Relaxed structures: Fd-3m LaMg2(100) on I4/mmm Ba3In2O6(001)

1 cell of LaMg2(100) on 2 of Ba3In2O6(001), with [01-1] along [1-10]; the film is strained by −4.3% and −4.3% in the plane and +2.8% along its normal. The learned potential PET-MAD placed the film on the substrate, for up to three pairs of terminations. DFT then relaxed up to 6 Å on each side of the interface, with the rest of the substrate held and the rest of the film rigid, and the same atoms of each slab alone.

The interface (18 Ba, 12 In, 6 La, 12 Mg and 36 O atoms), relaxed in r2SCAN+rVV10:
84
Lattice="4.1927 4.1927 0 -4.1927 4.1927 0 0 0 60.48" pbc="T T F"
O -2.101 2.101 7.865
O 2.092 2.101 7.865
Ba 0.002 4.19 8.187
Ba 0.002 8.383 8.187
In -2.096 2.098 9.925
In 2.096 2.098 9.925
O -0.001 2.096 10.322
O -2.097 4.193 10.325
O 2.096 4.193 10.325
O -0.001 6.288 10.322
Ba -0.001 4.191 12.133
Ba 4.192 4.191 12.133
O 0 2.096 13.947
O -2.096 4.193 13.947
O 2.096 4.193 13.947
O 0 6.289 13.947
In -2.096 2.096 14.341
In 2.096 2.096 14.341
Ba 0 0 16.085
Ba 0 4.193 16.085
O -2.096 2.096 16.423
O 2.096 2.096 16.423
O 0 0 18.631
O 0 4.193 18.631
Ba -2.096 2.096 18.969
Ba 2.096 2.096 18.969
In 0 0 20.713
In 0 4.193 20.713
O 0 2.096 21.107
O -2.096 4.193 21.107
O 2.096 4.193 21.107
O 0 6.289 21.107
Ba -2.096 2.096 22.913
Ba 2.096 2.096 22.913
O 0 2.096 24.719
O -2.096 4.193 24.719
O 2.096 4.193 24.719
O 0 6.289 24.719
In 0 0 25.113
In 0 4.193 25.113
Ba -2.096 2.096 26.858
Ba 2.096 2.096 26.858
O 0 0 27.196
O 0 4.193 27.196
O -2.096 2.096 29.404
O 2.096 2.096 29.404
Ba 0 0 29.741
Ba 0 4.193 29.741
In -2.096 2.096 31.486
In 2.096 2.096 31.486
O 0 2.096 31.88
O -2.096 4.193 31.88
O 2.096 4.193 31.88
O 0 6.289 31.88
Ba -4.192 4.192 33.605
Ba 0.003 4.19 33.603
O -0.012 2.087 35.545
O -2.091 4.174 35.53
O 2.107 4.206 35.546
O 0.02 6.284 35.532
In -2.08 6.274 35.724
In -2.102 2.103 35.829
Ba -0.024 0.027 37.478
Ba 0.07 4.124 37.465
O 2.062 2.129 37.811
O -2.128 2.132 38.032
Mg -1.838 6.034 39.67
La -2.33 2.334 40.286
Mg 0.662 1.379 41.877
Mg 2.82 3.536 41.875
La -0.358 4.557 42.676
Mg -1.407 1.413 44.043
Mg -3.466 3.472 44.045
La 1.762 2.437 45.171
Mg -1.385 3.488 46.337
Mg 0.712 5.585 46.337
La -0.34 0.346 47.37
Mg 0.715 3.481 48.54
Mg -1.385 5.581 48.547
La -2.46 2.461 49.701
Mg 0.704 1.384 50.771
Mg 2.808 3.485 50.772
La -0.31 4.501 51.751
Mg -3.31 3.31 52.789

The strained slab of Fd-3m LaMg2(100) alone (6 La and 12 Mg atoms), relaxed in r2SCAN+rVV10:
18
Lattice="4.1927 4.1927 0 -4.1927 4.1927 0 0 0 26.88" pbc="T T F"
Mg -1.266 5.493 6.825
La -2.361 2.396 7.873
Mg 0.744 1.371 8.92
Mg 2.847 3.477 8.92
La -0.315 4.529 9.963
Mg -1.369 1.391 11.15
Mg -3.439 3.461 11.159
La 1.779 2.436 12.322
Mg -1.361 3.478 13.449
Mg 0.736 5.575 13.449
La -0.316 0.337 14.482
Mg 0.739 3.472 15.652
Mg -1.361 5.572 15.659
La -2.436 2.452 16.812
Mg 0.728 1.375 17.883
Mg 2.832 3.475 17.884
La -0.286 4.491 18.863
Mg -3.286 3.301 19.9

The interface (18 Ba, 12 In, 6 La, 12 Mg and 36 O atoms), relaxed in r2SCAN+rVV10:
84
Lattice="4.1927 4.1927 0 -4.1927 4.1927 0 0 0 57.6" pbc="T T F"
O -2.101 2.101 6.639
O 2.092 2.101 6.639
Ba 0.002 4.19 6.96
Ba 0.002 8.383 6.96
In -2.096 2.098 8.698
In 2.096 2.098 8.698
O -0.001 2.096 9.096
O -2.097 4.193 9.099
O 2.096 4.193 9.099
O -0.001 6.288 9.096
Ba -0.001 4.191 10.907
Ba 4.192 4.191 10.907
O 0 2.096 12.721
O -2.096 4.193 12.721
O 2.096 4.193 12.721
O 0 6.289 12.721
In -2.096 2.096 13.115
In 2.096 2.096 13.115
Ba 0 0 14.859
Ba 0 4.193 14.859
O -2.096 2.096 15.197
O 2.096 2.096 15.197
O 0 0 17.405
O 0 4.193 17.405
Ba -2.096 2.096 17.743
Ba 2.096 2.096 17.743
In 0 0 19.487
In 0 4.193 19.487
O 0 2.096 19.881
O -2.096 4.193 19.881
O 2.096 4.193 19.881
O 0 6.289 19.881
Ba -2.096 2.096 21.687
Ba 2.096 2.096 21.687
O 0 2.096 23.493
O -2.096 4.193 23.493
O 2.096 4.193 23.493
O 0 6.289 23.493
In 0 0 23.887
In 0 4.193 23.887
Ba -2.096 2.096 25.631
Ba 2.096 2.096 25.631
O 0 0 25.969
O 0 4.193 25.969
O -2.096 2.096 28.177
O 2.096 2.096 28.177
Ba 0 0 28.515
Ba 0 4.193 28.515
In -2.096 2.096 30.26
In 2.096 2.096 30.26
O 0 2.096 30.654
O -2.096 4.193 30.654
O 2.096 4.193 30.654
O 0 6.289 30.654
Ba -4.191 4.194 32.382
Ba 0.001 4.192 32.379
O 2.099 4.194 34.254
O 0.003 6.29 34.256
O 0.005 2.099 34.35
O -2.092 4.196 34.351
In -2.079 6.304 34.539
In 2.088 6.279 34.593
Ba -0.001 4.188 36.233
Ba 0.037 0.036 36.251
O 1.993 6.176 36.697
O -2.025 6.357 36.698
Mg 1.941 6.13 38.685
La -1.908 6.467 38.93
Mg -0.392 3.788 40.13
La -3.648 4.725 41.029
Mg 1.657 3.72 42.291
Mg -0.456 5.835 42.29
La -1.473 2.703 43.501
Mg -2.539 5.829 44.55
Mg -0.444 7.924 44.55
La 0.603 4.781 45.678
Mg -0.442 1.631 46.773
Mg -2.546 3.731 46.771
La -1.498 6.875 47.943
Mg -0.453 3.725 48.977
Mg 1.653 5.83 48.977
La -3.594 4.78 50.081
Mg 1.649 3.733 51.133
Mg -0.444 5.824 51.138

The strained slab of Fd-3m LaMg2(100) alone (6 La and 12 Mg atoms), relaxed in r2SCAN+rVV10:
18
Lattice="4.1927 4.1927 0 -4.1927 4.1927 0 0 0 25.6" pbc="T T F"
La -1.547 6.822 6.754
Mg -0.48 3.697 7.617
Mg 1.662 5.839 7.581
La -3.588 4.782 8.75
Mg 1.658 3.722 9.862
Mg -0.454 5.834 9.861
La -1.5 2.674 11.019
Mg -2.533 5.833 12.147
Mg -0.438 7.929 12.147
La 0.609 4.785 13.275
Mg -0.436 1.636 14.37
Mg -2.54 3.736 14.368
La -1.492 6.879 15.54
Mg -0.447 3.729 16.574
Mg 1.659 5.835 16.574
La -3.588 4.785 17.678
Mg 1.655 3.738 18.73
Mg -0.438 5.829 18.735

The interface (18 Ba, 12 In, 6 La, 12 Mg and 36 O atoms), relaxed in r2SCAN+rVV10:
84
Lattice="4.1927 4.1927 0 -4.1927 4.1927 0 0 0 57.6" pbc="T T F"
O -2.101 2.101 6.763
O 2.092 2.101 6.763
Ba 0.002 4.19 7.084
Ba 0.002 8.383 7.084
In -2.096 2.098 8.822
In 2.096 2.098 8.822
O -0.001 2.096 9.219
O -2.097 4.193 9.222
O 2.096 4.193 9.222
O -0.001 6.288 9.219
Ba -0.001 4.191 11.03
Ba 4.192 4.191 11.03
O 0 2.096 12.844
O -2.096 4.193 12.844
O 2.096 4.193 12.844
O 0 6.289 12.844
In -2.096 2.096 13.238
In 2.096 2.096 13.238
Ba 0 0 14.982
Ba 0 4.193 14.982
O -2.096 2.096 15.32
O 2.096 2.096 15.32
O 0 0 17.528
O 0 4.193 17.528
Ba -2.096 2.096 17.866
Ba 2.096 2.096 17.866
In 0 0 19.61
In 0 4.193 19.61
O 0 2.096 20.004
O -2.096 4.193 20.004
O 2.096 4.193 20.004
O 0 6.289 20.004
Ba -2.096 2.096 21.811
Ba 2.096 2.096 21.811
O 0 2.096 23.617
O -2.096 4.193 23.617
O 2.096 4.193 23.617
O 0 6.289 23.617
In 0 0 24.011
In 0 4.193 24.011
Ba -2.096 2.096 25.755
Ba 2.096 2.096 25.755
O 0 0 26.093
O 0 4.193 26.093
O -2.096 2.096 28.301
O 2.096 2.096 28.301
Ba 0 0 28.639
Ba 0 4.193 28.639
In -2.096 2.096 30.383
In 2.096 2.096 30.383
O 0 2.096 30.777
O -2.096 4.193 30.777
O 2.096 4.193 30.777
O 0 6.289 30.777
Ba 0 4.193 32.491
Ba 4.191 4.191 32.517
O 0.013 2.094 34.374
O -2.098 4.207 34.369
O 2.108 4.179 34.514
O -0.014 6.302 34.513
In -2.083 2.111 34.675
In 2.074 2.074 34.758
Ba 0 4.194 36.27
Ba -0.046 8.339 36.445
O -1.944 2.259 36.769
O -2.209 6.174 36.962
Mg -1.775 2.42 38.695
La 1.848 1.848 39.258
Mg 0.437 4.629 39.62
Mg 2.862 4.904 41.142
Mg 0.709 7.055 41.143
La -0.408 3.789 42.508
Mg 0.676 0.681 43.42
Mg 2.783 2.787 43.364
La 1.746 5.943 44.563
Mg 0.697 2.797 45.686
Mg -1.4 4.895 45.687
La 3.84 3.846 46.734
Mg -1.401 2.796 47.896
Mg 0.694 4.89 47.897
La 1.738 1.749 49.037
Mg 2.8 4.88 50.144
Mg 0.678 7.002 50.142
La -0.353 3.834 50.964

The strained slab of Fd-3m LaMg2(100) alone (6 La and 12 Mg atoms), relaxed in r2SCAN+rVV10:
18
Lattice="4.1927 4.1927 0 -4.1927 4.1927 0 0 0 25.6" pbc="T T F"
Mg -1.293 2.903 6.805
Mg 0.806 5.001 6.805
La 1.852 1.856 7.843
Mg 2.907 4.993 8.981
Mg 0.794 7.105 8.98
La -0.249 3.953 10.027
Mg 0.807 0.815 11.184
Mg 2.889 2.898 11.184
La 1.847 6.049 12.34
Mg 0.799 2.904 13.463
Mg -1.299 5.001 13.464
La 3.941 3.952 14.511
Mg -1.3 2.902 15.672
Mg 0.795 4.996 15.674
La 1.839 1.855 16.814
Mg 2.902 4.986 17.921
Mg 0.779 7.108 17.919
La -0.252 3.941 18.741
